Relaxed structures from a DFT study of these cases:
- the reaction Hf(NMe2)4 → Hf(NMe2)3* + NMe2* (Hf(NMe2)4 = tetrakis(dimethylamido)hafnium) on bare W(110)
- the reaction Hf(NMe2)4 → C8H23HfN4* + H* (by C-H scission; Hf(NMe2)4 = tetrakis(dimethylamido)hafnium) on bare W(110)
- tetrakis(dimethylamido)hafnium adsorbed on bare W(110)

They can include metastable forms and reference structures, such as a clean host or a free molecule. Learned potentials proposed many of the starting structures, and made any amorphous part.

A slab (C8H24HfN4W64), relaxed in r2SCAN+rVV10 with the first 32 atoms held:
101
Lattice="10.9511 0 0 -3.6504 10.3248 0 0 0 30" pbc="T T F"
W 0.913 1.291 6
W 3.65 1.291 6
W 6.388 1.291 6
W 9.126 1.291 6
W 0 3.872 6
W 2.738 3.872 6
W 5.476 3.872 6
W 8.213 3.872 6
W -0.913 6.453 6
W 1.825 6.453 6
W 4.563 6.453 6
W 7.301 6.453 6
W -1.825 9.034 6
W 0.913 9.034 6
W 3.65 9.034 6
W 6.388 9.034 6
W 0 0 8.235
W 2.738 0 8.235
W 5.476 0 8.235
W 8.213 0 8.235
W -0.913 2.581 8.235
W 1.825 2.581 8.235
W 4.563 2.581 8.235
W 7.301 2.581 8.235
W -1.825 5.162 8.235
W 0.913 5.162 8.235
W 3.65 5.162 8.235
W 6.388 5.162 8.235
W -2.738 7.744 8.235
W 0 7.744 8.235
W 2.738 7.744 8.235
W 5.476 7.744 8.235
W 0.914 1.286 10.472
W 3.652 1.286 10.463
W 6.384 1.295 10.472
W 9.127 1.29 10.476
W 0.001 3.872 10.471
W 2.721 3.882 10.487
W 5.46 3.883 10.48
W 8.208 3.874 10.471
W -0.894 6.444 10.482
W 1.847 6.438 10.494
W 4.548 6.465 10.487
W 7.305 6.452 10.463
W -1.823 9.032 10.466
W 0.928 9.019 10.483
W 3.65 9.033 10.471
W 6.393 9.035 10.472
W 5.472 0.019 12.617
W 8.218 0.016 12.617
W 1.81 2.545 12.599
W 4.569 2.55 12.626
W 7.304 2.579 12.635
W 10.026 2.571 12.617
W 6.42 5.167 12.626
W 9.107 5.16 12.616
W 0.008 7.738 12.607
W -2.722 7.757 12.623
W 5.505 7.769 12.599
W -3.643 10.319 12.642
W -0.921 10.305 12.623
W 0.89 5.126 12.801
W 3.652 5.162 12.765
W 2.765 7.776 12.8
H 4.9 2.807 14.842
H 6.288 4.766 14.844
N 4.158 4.803 14.976
N 0.498 5.077 15.081
H -1.614 5.348 15.13
N 2.68 8.164 15.08
H 1.729 10.07 15.124
H 3.143 2.949 15.201
H 5.571 6.376 15.201
H 1.254 3.099 15.324
Hf 2.405 6.043 15.309
H -0.682 6.837 15.311
H 4.796 8.104 15.327
H 0.629 8.699 15.306
H -0.496 3.229 15.394
C 4.113 3.402 15.384
C 5.464 5.312 15.386
H 4.096 9.713 15.394
C -0.692 5.778 15.575
C 1.626 9.058 15.57
C 0.441 3.732 15.678
C 3.929 8.662 15.679
H 4.371 3.272 16.444
H 5.672 5.112 16.445
H -0.789 5.665 16.664
H 1.698 9.19 16.659
H 0.489 3.796 16.775
H 3.883 8.597 16.776
H 0.91 7.109 17.274
N 2.636 5.88 17.361
H 4.282 4.703 17.914
C 1.578 6.637 18.006
C 3.479 5.282 18.366
H 0.943 6.002 18.645
H 1.974 7.448 18.638
H 2.911 4.606 19.024
H 3.941 6.043 19.015

A slab (C8H24HfN4W64), relaxed in r2SCAN+rVV10 with the first 32 atoms held:
101
Lattice="10.9511 0 0 -3.6504 10.3248 0 0 0 30" pbc="T T F"
W 0.913 1.291 6
W 3.65 1.291 6
W 6.388 1.291 6
W 9.126 1.291 6
W 0 3.872 6
W 2.738 3.872 6
W 5.476 3.872 6
W 8.213 3.872 6
W -0.913 6.453 6
W 1.825 6.453 6
W 4.563 6.453 6
W 7.301 6.453 6
W -1.825 9.034 6
W 0.913 9.034 6
W 3.65 9.034 6
W 6.388 9.034 6
W 0 0 8.235
W 2.738 0 8.235
W 5.476 0 8.235
W 8.213 0 8.235
W -0.913 2.581 8.235
W 1.825 2.581 8.235
W 4.563 2.581 8.235
W 7.301 2.581 8.235
W -1.825 5.162 8.235
W 0.913 5.162 8.235
W 3.65 5.162 8.235
W 6.388 5.162 8.235
W -2.738 7.744 8.235
W 0 7.744 8.235
W 2.738 7.744 8.235
W 5.476 7.744 8.235
W 6.4 9.051 10.45
W 0.914 1.293 10.475
W 3.653 1.28 10.465
W 6.389 1.296 10.472
W 9.123 1.296 10.475
W -0.01 3.87 10.465
W 2.735 3.868 10.46
W 5.458 3.883 10.483
W 8.191 3.888 10.489
W 1.841 6.44 10.483
W 4.561 6.449 10.49
W -0.908 6.456 10.472
W 7.297 6.459 10.474
W -1.819 9.033 10.474
W 0.935 9.018 10.489
W 3.657 9.033 10.473
W 5.475 0.022 12.617
W 8.218 0.013 12.629
W 1.801 2.546 12.58
W 4.57 2.546 12.619
W 7.307 2.586 12.631
W 10.029 2.578 12.641
W -1.804 5.17 12.617
W 0.877 5.158 12.618
W -2.727 7.752 12.628
W 0.002 7.752 12.631
W 5.499 7.777 12.618
W -0.913 10.314 12.64
W 7.29 10.31 12.631
W 3.61 5.105 12.71
W 6.416 5.208 12.839
W 2.771 7.785 12.838
H 4.858 3.271 14.958
N 3.412 4.819 14.971
N 6.66 5.286 15.011
H 1.465 5.653 14.958
N 2.762 8.041 15.008
Hf 4.666 6.596 15.092
H 6.578 3.15 15.243
H 8.666 5.969 15.247
H 0.781 7.237 15.237
H 7.454 7.267 15.198
H 4.35 9.467 15.191
H 2.713 10.16 15.241
H 3.21 2.746 15.34
H 1.53 3.921 15.323
C 3.944 3.549 15.486
C 2.035 4.882 15.48
C 3.328 9.295 15.549
C 7.643 6.248 15.555
H 8.099 3.893 15.682
C 7.012 4.034 15.713
C 1.466 7.941 15.712
H 0.964 8.916 15.69
H 6.411 9.066 16.453
H 4.18 3.597 16.56
H 1.995 5.108 16.557
H 3.35 9.265 16.645
H 7.605 6.256 16.651
H 6.698 4.066 16.767
H 1.603 7.648 16.763
N 5.222 7.402 16.902
C 6.018 8.527 17.319
H 4.079 5.812 17.681
H 6.875 8.215 17.937
H 5.433 9.241 17.922
C 4.688 6.662 18.023
H 5.481 6.247 18.666
H 4.039 7.283 18.662

A slab (C8H24HfN4W64), relaxed in r2SCAN+rVV10 with the first 32 atoms held:
101
Lattice="10.9511 0 0 -3.6504 10.3248 0 0 0 30" pbc="T T F"
W 0.913 1.291 6
W 3.65 1.291 6
W 6.388 1.291 6
W 9.126 1.291 6
W 0 3.872 6
W 2.738 3.872 6
W 5.476 3.872 6
W 8.213 3.872 6
W -0.913 6.453 6
W 1.825 6.453 6
W 4.563 6.453 6
W 7.301 6.453 6
W -1.825 9.034 6
W 0.913 9.034 6
W 3.65 9.034 6
W 6.388 9.034 6
W 0 0 8.235
W 2.738 0 8.235
W 5.476 0 8.235
W 8.213 0 8.235
W -0.913 2.581 8.235
W 1.825 2.581 8.235
W 4.563 2.581 8.235
W 7.301 2.581 8.235
W -1.825 5.162 8.235
W 0.913 5.162 8.235
W 3.65 5.162 8.235
W 6.388 5.162 8.235
W -2.738 7.744 8.235
W 0 7.744 8.235
W 2.738 7.744 8.235
W 5.476 7.744 8.235
W 0.913 1.291 10.48
W 3.653 1.283 10.473
W 6.388 1.291 10.477
W 9.124 1.298 10.473
W -0.008 3.872 10.475
W 2.732 3.864 10.452
W 5.472 3.871 10.47
W 8.19 3.888 10.5
W 1.827 6.45 10.471
W -0.913 6.453 10.477
W 4.563 6.453 10.487
W 7.299 6.456 10.471
W -1.817 9.034 10.475
W 0.936 9.018 10.5
W 3.654 9.035 10.47
W 6.394 9.042 10.452
W 2.739 0.001 12.648
W 5.475 0.011 12.633
W 8.215 0.008 12.619
W 1.83 2.588 12.624
W 4.561 2.573 12.619
W 7.301 2.57 12.633
W 10.038 2.579 12.648
W 3.622 5.125 12.604
W -1.816 5.165 12.635
W 0.908 5.155 12.62
W -0.009 7.742 12.634
W -2.733 7.751 12.62
W 5.504 7.78 12.604
W 7.295 10.318 12.623
W 6.346 5.188 12.857
W 2.78 7.717 12.859
N 6.497 5.115 14.998
N 2.635 7.787 15.001
H 8.622 5.183 15.169
H 0.513 7.714 15.19
H 5.493 3.267 15.301
H 1.337 6.126 15.285
Hf 4.568 6.455 15.301
H 7.8 6.772 15.284
H 3.632 9.64 15.301
H 7.265 3.164 15.355
H 3.386 3.421 15.392
H 5.733 9.497 15.388
H 1.86 9.734 15.362
C 7.723 5.717 15.548
C 6.391 3.787 15.626
C 1.415 7.18 15.558
C 2.737 9.115 15.629
C 3.129 3.805 16.38
C 6.003 9.111 16.373
H 7.1 9.165 16.441
H 2.031 3.76 16.46
N 3.607 5.161 16.559
H 7.747 5.619 16.641
N 5.536 7.752 16.55
H 6.371 3.878 16.721
H 1.402 7.267 16.651
H 2.762 9.024 16.724
H 3.545 3.129 17.142
H 5.588 9.783 17.141
C 5.974 7.259 17.847
C 3.187 5.651 17.862
H 2.102 5.529 17.993
H 5.751 6.198 17.974
H 3.417 6.712 17.989
H 7.06 7.387 17.964
H 3.676 5.099 18.678
H 5.493 7.807 18.671

A slab (C8H24HfN4W64), relaxed in r2SCAN+rVV10 with the first 32 atoms held:
101
Lattice="10.9511 0 0 -3.6504 10.3248 0 0 0 30" pbc="T T F"
W 0.913 1.291 6
W 3.65 1.291 6
W 6.388 1.291 6
W 9.126 1.291 6
W 0 3.872 6
W 2.738 3.872 6
W 5.476 3.872 6
W 8.213 3.872 6
W -0.913 6.453 6
W 1.825 6.453 6
W 4.563 6.453 6
W 7.301 6.453 6
W -1.825 9.034 6
W 0.913 9.034 6
W 3.65 9.034 6
W 6.388 9.034 6
W 0 0 8.235
W 2.738 0 8.235
W 5.476 0 8.235
W 8.213 0 8.235
W -0.913 2.581 8.235
W 1.825 2.581 8.235
W 4.563 2.581 8.235
W 7.301 2.581 8.235
W -1.825 5.162 8.235
W 0.913 5.162 8.235
W 3.65 5.162 8.235
W 6.388 5.162 8.235
W -2.738 7.744 8.235
W 0 7.744 8.235
W 2.738 7.744 8.235
W 5.476 7.744 8.235
W 0.91 1.3 10.463
W 3.648 1.285 10.47
W 6.388 1.273 10.463
W 9.115 1.291 10.477
W -0.018 3.886 10.477
W 2.733 3.875 10.468
W 5.473 3.854 10.47
W 8.208 3.884 10.492
W 4.574 6.446 10.479
W -0.918 6.47 10.474
W 1.821 6.456 10.466
W 7.3 6.459 10.506
W -1.819 9.036 10.468
W 0.925 9.035 10.47
W 3.674 9.017 10.488
W 6.406 9.023 10.48
W 0.009 0.038 12.608
W 2.767 0.029 12.587
W 5.498 0.012 12.636
W 8.221 0.017 12.634
W 4.547 2.547 12.631
W -0.886 2.568 12.633
W 1.81 2.594 12.636
W 0.894 5.147 12.622
W 3.612 5.145 12.625
W 0.036 7.746 12.635
W 2.72 7.725 12.618
W 7.326 2.571 12.671
W 6.357 5.123 12.701
W -2.71 7.81 12.716
W -1.812 5.144 12.768
W 5.461 7.726 12.823
H 4.826 4.202 13.722
C 7.291 4.132 14.539
H 7.556 2.982 14.575
N 8.537 4.843 14.843
H -0.186 8.279 14.937
N 5.168 7.752 15.002
N -2.284 7.974 15.026
Hf 7.103 6.543 15.186
H -0.692 6.572 15.171
H -3.419 9.769 15.187
H 5.691 9.808 15.209
H 4.122 5.908 15.262
H 3.093 7.351 15.268
H -1.673 9.985 15.289
H 6.613 4.105 15.425
C -0.925 7.6 15.429
H 9.613 3.166 15.538
C 4.078 6.953 15.581
C -2.503 9.322 15.572
H 4.018 9.422 15.591
C 5.053 9.057 15.675
C 9.335 4.18 15.87
H -0.69 4.724 16.058
H -0.767 7.751 16.507
H 4.117 6.994 16.678
H 5.304 8.976 16.743
H -2.558 9.302 16.672
H 8.764 4.102 16.804
H 5.174 4.721 17.042
N 6.775 6.086 17.181
C 5.855 5.146 17.783
H -2.57 7.329 17.75
C 7.661 6.633 18.189
H 6.391 4.309 18.259
H 5.24 5.619 18.564
H 8.237 5.845 18.699
H 7.106 7.182 18.965

A slab (C8H24HfN4W64), relaxed in r2SCAN+rVV10 with the first 32 atoms held:
101
Lattice="10.9511 0 0 -3.6504 10.3248 0 0 0 30" pbc="T T F"
W 0.913 1.291 6
W 3.65 1.291 6
W 6.388 1.291 6
W 9.126 1.291 6
W 0 3.872 6
W 2.738 3.872 6
W 5.476 3.872 6
W 8.213 3.872 6
W -0.913 6.453 6
W 1.825 6.453 6
W 4.563 6.453 6
W 7.301 6.453 6
W -1.825 9.034 6
W 0.913 9.034 6
W 3.65 9.034 6
W 6.388 9.034 6
W 0 0 8.235
W 2.738 0 8.235
W 5.476 0 8.235
W 8.213 0 8.235
W -0.913 2.581 8.235
W 1.825 2.581 8.235
W 4.563 2.581 8.235
W 7.301 2.581 8.235
W -1.825 5.162 8.235
W 0.913 5.162 8.235
W 3.65 5.162 8.235
W 6.388 5.162 8.235
W -2.738 7.744 8.235
W 0 7.744 8.235
W 2.738 7.744 8.235
W 5.476 7.744 8.235
W 0.908 1.29 10.472
W 3.65 1.292 10.471
W 6.374 1.305 10.483
W 9.124 1.292 10.466
W -0.005 3.872 10.462
W 2.754 3.861 10.488
W 5.454 3.886 10.496
W 8.195 3.88 10.482
W 1.84 6.442 10.48
W 4.58 6.443 10.486
W -0.907 6.45 10.471
W 7.3 6.452 10.471
W -1.826 9.034 10.477
W 0.915 9.03 10.47
W 3.648 9.037 10.465
W 6.386 9.039 10.473
W 8.218 0.016 12.63
W 10.943 0.005 12.641
W 1.799 2.554 12.598
W 7.295 2.582 12.607
W 10.025 2.565 12.621
W -1.808 5.164 12.618
W 0.881 5.162 12.629
W 0.001 7.748 12.636
W -2.727 7.754 12.615
W 2.732 7.78 12.621
W 5.483 7.779 12.603
W -0.914 10.312 12.618
W 1.829 10.304 12.613
W 4.543 2.548 12.809
W 3.645 5.171 12.766
W 6.407 5.195 12.792
H 1.008 5.564 14.778
N 3.133 5.487 14.98
H 2.438 7.499 15.036
N 4.67 2.177 15.071
H 8.924 5.058 15.062
N 6.806 5.279 15.109
H 1.69 3.929 15.154
H 5.791 0.385 15.327
H 3.345 0.546 15.337
H 6.76 1.847 15.3
H 8.034 3.547 15.306
Hf 4.911 4.291 15.316
C 1.809 4.995 15.339
H 7.817 7.131 15.306
H 4.183 7.305 15.315
H 6.066 7.272 15.28
H 2.562 2.121 15.372
C 3.214 6.852 15.508
C 5.806 1.443 15.645
C 8.031 4.608 15.552
C 6.884 6.649 15.641
C 3.465 1.588 15.674
H 1.561 5.21 16.387
H 8.191 4.737 16.631
H 3.016 6.868 16.589
H 5.767 1.476 16.743
H 6.875 6.65 16.739
H 3.541 1.588 16.769
H 2.755 3.709 17.403
N 4.776 4.335 17.401
H 6.751 4.851 17.922
C 3.539 4.025 18.092
C 5.789 4.643 18.387
H 3.158 4.893 18.656
H 3.677 3.21 18.82
H 5.515 5.52 18.994
H 5.935 3.805 19.087

A slab (C8H24HfN4W64), relaxed in r2SCAN+rVV10 with the first 32 atoms held:
101
Lattice="10.9511 0 0 -3.6504 10.3248 0 0 0 30" pbc="T T F"
W 0.913 1.291 6
W 3.65 1.291 6
W 6.388 1.291 6
W 9.126 1.291 6
W 0 3.872 6
W 2.738 3.872 6
W 5.476 3.872 6
W 8.213 3.872 6
W -0.913 6.453 6
W 1.825 6.453 6
W 4.563 6.453 6
W 7.301 6.453 6
W -1.825 9.034 6
W 0.913 9.034 6
W 3.65 9.034 6
W 6.388 9.034 6
W 0 0 8.235
W 2.738 0 8.235
W 5.476 0 8.235
W 8.213 0 8.235
W -0.913 2.581 8.235
W 1.825 2.581 8.235
W 4.563 2.581 8.235
W 7.301 2.581 8.235
W -1.825 5.162 8.235
W 0.913 5.162 8.235
W 3.65 5.162 8.235
W 6.388 5.162 8.235
W -2.738 7.744 8.235
W 0 7.744 8.235
W 2.738 7.744 8.235
W 5.476 7.744 8.235
W 0.912 1.295 10.475
W 3.65 1.279 10.462
W 6.386 1.297 10.472
W 9.121 1.296 10.473
W -0.01 3.87 10.464
W 2.738 3.869 10.465
W 5.46 3.884 10.486
W 8.193 3.886 10.49
W 1.843 6.439 10.479
W 4.558 6.449 10.493
W -0.909 6.458 10.472
W 7.298 6.46 10.477
W -1.82 9.034 10.474
W 0.937 9.016 10.488
W 3.658 9.031 10.471
W 6.399 9.051 10.451
W 5.477 0.025 12.609
W 8.218 0.016 12.626
W 4.578 2.55 12.623
W 1.794 2.552 12.586
W 7.314 2.591 12.632
W 10.027 2.582 12.647
W 0.877 5.144 12.611
W -1.802 5.165 12.622
W 0 7.743 12.628
W -2.73 7.751 12.632
W 5.494 7.784 12.619
W -0.917 10.315 12.63
W 7.289 10.309 12.632
W 3.593 5.119 12.722
W 6.426 5.213 12.824
W 2.775 7.775 12.842
H 4.766 2.94 14.688
N 3.587 4.699 15.022
N 6.655 5.344 15.012
N 2.68 8.086 14.969
H 3.028 2.662 15.109
Hf 4.678 6.566 15.086
H 7.575 7.274 15.13
H 8.702 5.892 15.243
H 0.809 7.071 15.165
H 4.196 9.566 15.189
H 6.396 3.244 15.326
C 3.901 3.305 15.284
H 1.477 4.567 15.328
H 2.53 10.193 15.252
H 0.742 8.826 15.375
C 7.698 6.257 15.522
C 3.182 9.346 15.538
C 1.348 7.931 15.578
H 7.972 3.867 15.749
C 6.9 4.099 15.766
C 2.38 4.957 15.828
H 2.239 6.017 16.004
H 4.225 3.143 16.325
H 6.215 9.267 16.264
H 7.654 6.316 16.618
H 3.202 9.292 16.635
H 1.414 7.815 16.672
H 6.59 4.201 16.816
H 2.467 4.467 16.806
N 5.27 7.486 16.825
C 5.994 8.686 17.162
H 4.516 5.716 17.688
H 6.953 8.452 17.653
H 5.427 9.328 17.855
C 5.024 6.649 17.979
H 5.956 6.358 18.49
H 4.379 7.141 18.725

A slab (C8H24HfN4W64), relaxed in r2SCAN+rVV10 with the first 32 atoms held:
101
Lattice="10.9511 0 0 -3.6504 10.3248 0 0 0 30" pbc="T T F"
W 0.913 1.291 6
W 3.65 1.291 6
W 6.388 1.291 6
W 9.126 1.291 6
W 0 3.872 6
W 2.738 3.872 6
W 5.476 3.872 6
W 8.213 3.872 6
W -0.913 6.453 6
W 1.825 6.453 6
W 4.563 6.453 6
W 7.301 6.453 6
W -1.825 9.034 6
W 0.913 9.034 6
W 3.65 9.034 6
W 6.388 9.034 6
W 0 0 8.235
W 2.738 0 8.235
W 5.476 0 8.235
W 8.213 0 8.235
W -0.913 2.581 8.235
W 1.825 2.581 8.235
W 4.563 2.581 8.235
W 7.301 2.581 8.235
W -1.825 5.162 8.235
W 0.913 5.162 8.235
W 3.65 5.162 8.235
W 6.388 5.162 8.235
W -2.738 7.744 8.235
W 0 7.744 8.235
W 2.738 7.744 8.235
W 5.476 7.744 8.235
W 0.915 1.296 10.474
W 3.661 1.282 10.473
W 6.388 1.301 10.466
W 9.127 1.293 10.468
W -0.004 3.868 10.47
W 2.738 3.872 10.469
W 5.456 3.882 10.484
W 8.204 3.883 10.483
W 1.849 6.44 10.485
W 4.562 6.443 10.494
W -0.908 6.453 10.468
W 7.299 6.456 10.476
W -1.826 9.034 10.465
W 0.927 9.026 10.485
W 3.642 9.033 10.495
W 6.392 9.044 10.451
W 8.241 0.015 12.619
W 4.569 2.534 12.61
W 1.809 2.564 12.606
W 7.302 2.565 12.616
W 10.032 2.582 12.642
W -1.786 5.156 12.627
W 0.898 5.153 12.617
W -0.012 7.731 12.598
W 8.207 7.755 12.621
W -0.932 10.312 12.623
W 7.295 10.309 12.632
W 5.503 7.772 12.651
W 1.795 10.297 12.709
W 3.604 5.153 12.769
W 6.44 5.163 12.764
W 2.796 7.786 12.779
N 2.194 9.139 14.508
H 0.321 8.133 14.853
H 4.123 9.985 14.913
N 6.785 5.158 14.998
H 4.103 2.937 15.093
N 3.484 4.968 15.067
Hf 5.039 6.435 15.095
H 8.898 5.395 15.159
H 7.969 6.924 15.179
H 5.993 3.217 15.321
C 1.029 8.82 15.349
H 1.459 5.603 15.354
C 3.178 9.743 15.422
H 2.397 3.198 15.458
H 7.741 3.348 15.516
C 7.961 5.879 15.507
C 3.406 3.61 15.602
H 2.653 6.848 15.609
H 0.467 9.722 15.621
C 6.784 3.862 15.695
C 2.468 5.772 15.763
H 6.43 0.343 15.858
H 6.438 9.261 16.013
H 3.45 9.046 16.227
H 1.344 8.319 16.276
H 7.977 5.867 16.606
H 3.64 3.593 16.679
N 5.449 7.572 16.748
H 6.67 3.995 16.782
H 2.461 5.559 16.84
C 6.128 8.828 16.966
H 5.481 9.557 17.48
H 7.024 8.695 17.593
H 4.574 5.973 17.811
C 5.02 6.964 17.99
H 4.262 7.567 18.516
H 5.86 6.811 18.684

A slab (C8H24HfN4W64), relaxed in r2SCAN+rVV10 with the first 32 atoms held:
101
Lattice="10.9511 0 0 -3.6504 10.3248 0 0 0 30" pbc="T T F"
W 0.913 1.291 6
W 3.65 1.291 6
W 6.388 1.291 6
W 9.126 1.291 6
W 0 3.872 6
W 2.738 3.872 6
W 5.476 3.872 6
W 8.213 3.872 6
W -0.913 6.453 6
W 1.825 6.453 6
W 4.563 6.453 6
W 7.301 6.453 6
W -1.825 9.034 6
W 0.913 9.034 6
W 3.65 9.034 6
W 6.388 9.034 6
W 0 0 8.235
W 2.738 0 8.235
W 5.476 0 8.235
W 8.213 0 8.235
W -0.913 2.581 8.235
W 1.825 2.581 8.235
W 4.563 2.581 8.235
W 7.301 2.581 8.235
W -1.825 5.162 8.235
W 0.913 5.162 8.235
W 3.65 5.162 8.235
W 6.388 5.162 8.235
W -2.738 7.744 8.235
W 0 7.744 8.235
W 2.738 7.744 8.235
W 5.476 7.744 8.235
W 0.914 1.289 10.476
W 3.647 1.291 10.481
W 6.38 1.302 10.479
W 9.134 1.287 10.466
W -0.001 3.87 10.466
W 2.753 3.857 10.498
W 5.455 3.878 10.5
W 8.198 3.882 10.483
W 1.845 6.443 10.472
W 4.584 6.436 10.49
W -0.914 6.455 10.462
W 7.301 6.451 10.475
W -1.826 9.041 10.477
W 0.912 9.032 10.466
W 3.653 9.029 10.47
W 6.389 9.036 10.477
W 0.001 0.004 12.648
W 2.737 0.01 12.624
W 8.238 0.004 12.646
W 7.307 2.587 12.606
W 10.025 2.563 12.61
W -1.79 5.162 12.631
W 0.873 5.185 12.605
W 2.745 7.748 12.638
W -2.718 7.759 12.611
W 0.001 7.753 12.624
W 5.502 7.752 12.615
W 1.821 10.295 12.613
W 1.831 2.579 12.666
W 4.597 2.501 12.797
W 3.664 5.166 12.797
W 6.415 5.181 12.782
H 3.122 9.423 13.712
C 1.987 4.432 14.423
H 1.05 4.978 14.738
H 1.881 3.416 14.865
N 3.154 5.155 14.919
H 8.895 5.425 15.015
N 4.864 2.044 15.067
N 6.77 5.323 15.095
H 2.125 6.998 15.129
H 6.99 1.992 15.215
H 8.235 3.802 15.343
Hf 4.992 4.149 15.292
H 5.66 7.13 15.274
H 3.713 0.306 15.449
H 7.408 7.335 15.356
H 6.215 0.446 15.486
H 2.793 1.802 15.495
C 8.085 4.862 15.538
C 6.104 1.523 15.662
C 2.813 6.349 15.698
C 6.582 6.673 15.652
C 3.756 1.363 15.753
H 3.714 6.918 15.921
H 8.239 5.069 16.606
H 2.329 6.071 16.64
H 6.106 1.697 16.749
H 3.893 1.414 16.84
H 6.538 6.641 16.751
H 2.575 3.887 17.308
N 4.66 4.165 17.347
H 6.707 4.319 17.826
C 3.393 3.994 18.023
C 5.734 4.231 18.316
H 3.391 3.096 18.661
H 3.159 4.848 18.68
H 5.769 3.331 18.951
H 5.626 5.094 18.992
